Relaxed structures from a DFT study of these cases:
- bulk wurtzite Al0.75Y0.25N; ordered alloy with zigzag chains of the rarer cation, stress-free
- bulk fluorite-type NiSi2; stress-free
- a shorted capacitor of wurtzite Al0.75Y0.25N (0001) between Si-ended NiSi2(111) electrodes; 8 cation planes thick, ordered alloy with zigzag chains of the rarer cation, fluorite-type NiSi2 strained to fit the film, abrupt single-domain model

They can include metastable forms, forms that only their symmetry keeps from distorting, and reference structures, such as a clean host or a free molecule. Many lattices were held, and may come from another functional. Learned potentials proposed many of the starting structures, and made any amorphous part.

A periodic stack of film and electrode (24 Al, 32 N, 9 Ni, 18 Si and 8 Y atoms), relaxed in r2SCAN+rVV10 with its third lattice vector free:
91
Lattice="6.4984 0 0 -3.4412 5.7344 0 2.0505 0.7789 30.2374" pbc="T T T"
Y 6.18 0.052 0.035
N 1.6 0.969 0.055
N 4.807 2.822 1.812
N 1.6 3.152 1.803
N 0.121 5.562 1.766
Al -0.028 3.816 2.441
N 2.988 5.681 2.359
Y 1.817 1.046 2.459
Al 3.175 3.817 2.534
Al 4.858 0.949 2.567
N 4.592 1.056 4.386
N 3.141 3.524 4.373
N -0.124 3.784 4.394
N 1.687 0.978 4.859
Al 4.746 2.815 5.023
Y 2.895 5.607 5.044
Al 1.526 2.841 5.078
Al -0.198 5.679 5.088
N 1.551 3.118 6.919
N 0.068 5.578 6.927
N 4.807 2.845 6.971
N 2.994 5.66 7.406
Al 4.861 0.95 7.636
Y 1.794 1.042 7.603
Al -0.062 3.822 7.578
Al 3.161 3.789 7.633
N 4.597 1.046 9.481
N 3.121 3.504 9.478
N -0.123 3.783 9.533
N 1.69 0.971 9.943
Al 4.74 2.804 10.127
Y 2.897 5.597 10.102
Al 1.516 2.826 10.204
Al -0.195 5.681 10.205
N 4.798 2.84 12.079
N 1.527 3.062 12.059
N 0.022 5.581 12.064
N 2.949 5.627 12.395
Al 4.864 0.934 12.726
Y 1.705 0.977 12.741
Al -0.076 3.811 12.671
Al 3.14 3.789 12.721
N 4.669 1.058 14.575
N 3.143 3.549 14.566
N -0.086 3.802 14.644
N 1.61 0.901 15.158
Al 4.769 2.838 15.203
Al 1.558 2.803 15.252
Al -0.168 5.724 15.253
Y 2.755 5.501 15.563
N 1.728 3.178 17.058
N 0.307 5.71 17.059
N 4.9 2.982 17.161
Al 0.089 3.914 17.608
Y 1.921 1.042 17.791
Al 4.896 1.186 18.051
Al 3.211 3.695 18.085
N 3.023 5.686 18.052
Si 3.25 5.664 19.922
Si 3.48 1.809 20.041
Si 0.118 3.731 20.013
Ni 2.364 3.723 20.684
Ni -1.073 5.644 20.743
Ni 5.623 1.77 20.76
Si 1.299 1.811 21.437
Si 1.144 5.571 21.444
Si 4.517 3.67 21.477
Si 2.33 3.717 23.022
Si 5.642 1.781 23.063
Si -1.007 5.607 23.055
Ni 1.341 1.791 23.75
Ni 4.487 3.646 23.809
Ni 1.179 5.604 23.766
Si 0.19 3.663 24.493
Si 3.37 5.594 24.525
Si 3.48 1.732 24.686
Si 1.332 1.792 26.167
Si 4.436 3.629 26.23
Si 1.157 5.644 26.236
Ni 0.18 3.667 26.684
Ni 3.372 5.583 26.744
Ni 3.453 1.726 27.041
Si 5.849 1.798 27.695
Si 2.194 3.885 27.772
Si 5.455 5.231 27.78
N 6.39 1.847 29.375
N 1.928 4.384 29.53
N 5.195 4.534 29.469
Al 6.713 3.605 30.101
Al 3.621 3.585 30.197
Al 1.7 6.43 30.196
